Relaxed structures: P63/mmc C(0001) on Fm-3m TiN(100)

5 cells of C(0001) on 3 of TiN(100), with [1-100] along [001]; the film is strained by +3.4% and −0.5% in the plane and +0.3% along its normal. The learned potential PET-MAD placed the film on the substrate, for up to three pairs of terminations. DFT then relaxed up to 6 Å on each side of the interface, with the rest of the substrate held and the rest of the film rigid, and the same atoms of each slab alone.

The interface (C40N18Ti18), relaxed in r2SCAN+rVV10:
76
Lattice="2.9929 2.9929 0 -5.9858 2.9929 0 0 0 38.4" pbc="T T F"
N -5.984 2.993 7.024
N -2.991 2.993 7.024
N 0.001 2.992 7.024
Ti -1.496 1.494 7.206
Ti -4.489 4.487 7.206
Ti -1.496 4.487 7.206
N -1.497 1.495 9.187
Ti -2.995 2.991 9.207
Ti -0.002 2.991 9.207
Ti 2.991 2.991 9.207
N -4.49 4.488 9.187
N -1.497 4.488 9.187
Ti -1.499 1.496 11.287
Ti 1.494 1.496 11.287
N -2.993 2.992 11.317
N 0 2.992 11.317
N 2.992 2.992 11.317
Ti -1.499 4.489 11.287
N -1.499 1.496 13.394
N 1.495 1.495 13.394
Ti -2.995 2.992 13.443
Ti -0.002 2.992 13.444
Ti 2.991 2.992 13.444
N -1.498 4.488 13.393
Ti -1.499 1.495 15.51
Ti 1.494 1.495 15.511
Ti -1.499 4.488 15.509
N -2.995 2.991 15.553
N -0.002 2.992 15.552
N 2.991 2.991 15.551
Ti -2.995 2.991 17.546
Ti -0.005 2.994 17.54
Ti -2.993 5.982 17.537
N -1.499 1.495 17.672
N 1.494 1.494 17.673
N -1.499 4.487 17.669
C 0.739 1.173 20.931
C -0.654 1.578 20.929
C 1.739 2.177 20.933
C -3.451 2.37 20.895
C -4.846 2.776 20.912
C -1.055 2.967 20.905
C -2.451 3.374 20.895
C 1.339 3.567 20.928
C -0.055 3.971 20.905
C -2.853 4.765 20.912
C -0.192 0.228 24.31
C -0.594 1.621 24.31
C -1.987 2.024 24.31
C 1.8 2.22 24.311
C 0.407 2.622 24.311
C -4.784 2.818 24.31
C -2.39 3.417 24.31
C -3.783 3.82 24.31
C 0.005 4.015 24.31
C -1.389 4.418 24.31
C 0.728 1.122 27.69
C -0.665 1.525 27.69
C 1.729 2.124 27.69
C -3.463 2.32 27.69
C -4.856 2.722 27.69
C -1.068 2.918 27.69
C -2.461 3.321 27.69
C 1.326 3.517 27.69
C -0.067 3.92 27.69
C -2.864 4.714 27.69
C -0.224 0.169 31.219
C -0.626 1.562 31.219
C -2.019 1.965 31.219
C 1.768 2.161 31.219
C 0.375 2.564 31.219
C -4.817 2.759 31.219
C -2.422 3.358 31.219
C -3.815 3.761 31.219
C -0.028 3.956 31.219
C -1.421 4.359 31.219

The strained slab of P63/mmc C(0001) alone (C40), relaxed in r2SCAN+rVV10:
40
Lattice="2.9929 2.9929 0 -5.9858 2.9929 0 0 0 24" pbc="T T F"
C 0.765 1.129 6.724
C -0.628 1.531 6.725
C 1.767 2.13 6.724
C -3.425 2.326 6.724
C -4.817 2.729 6.724
C -1.03 2.924 6.724
C -2.423 3.327 6.724
C 1.364 3.523 6.724
C -0.029 3.926 6.724
C -2.826 4.72 6.724
C -0.15 0.188 10.254
C -0.552 1.581 10.254
C -1.945 1.984 10.254
C 1.842 2.18 10.254
C 0.449 2.582 10.255
C -4.742 2.778 10.254
C -2.348 3.377 10.254
C -3.741 3.78 10.255
C 0.046 3.975 10.254
C -1.347 4.378 10.254
C 0.808 1.134 13.747
C -0.586 1.537 13.746
C 1.809 2.135 13.746
C -3.383 2.331 13.747
C -4.776 2.734 13.746
C -0.988 2.929 13.747
C -2.381 3.332 13.746
C 1.406 3.528 13.747
C 0.013 3.931 13.746
C -2.784 4.725 13.747
C -0.144 0.181 17.276
C -0.546 1.573 17.276
C -1.939 1.976 17.276
C 1.848 2.172 17.276
C 0.455 2.575 17.276
C -4.737 2.771 17.276
C -2.342 3.369 17.276
C -3.735 3.772 17.276
C 0.052 3.968 17.276
C -1.341 4.371 17.276
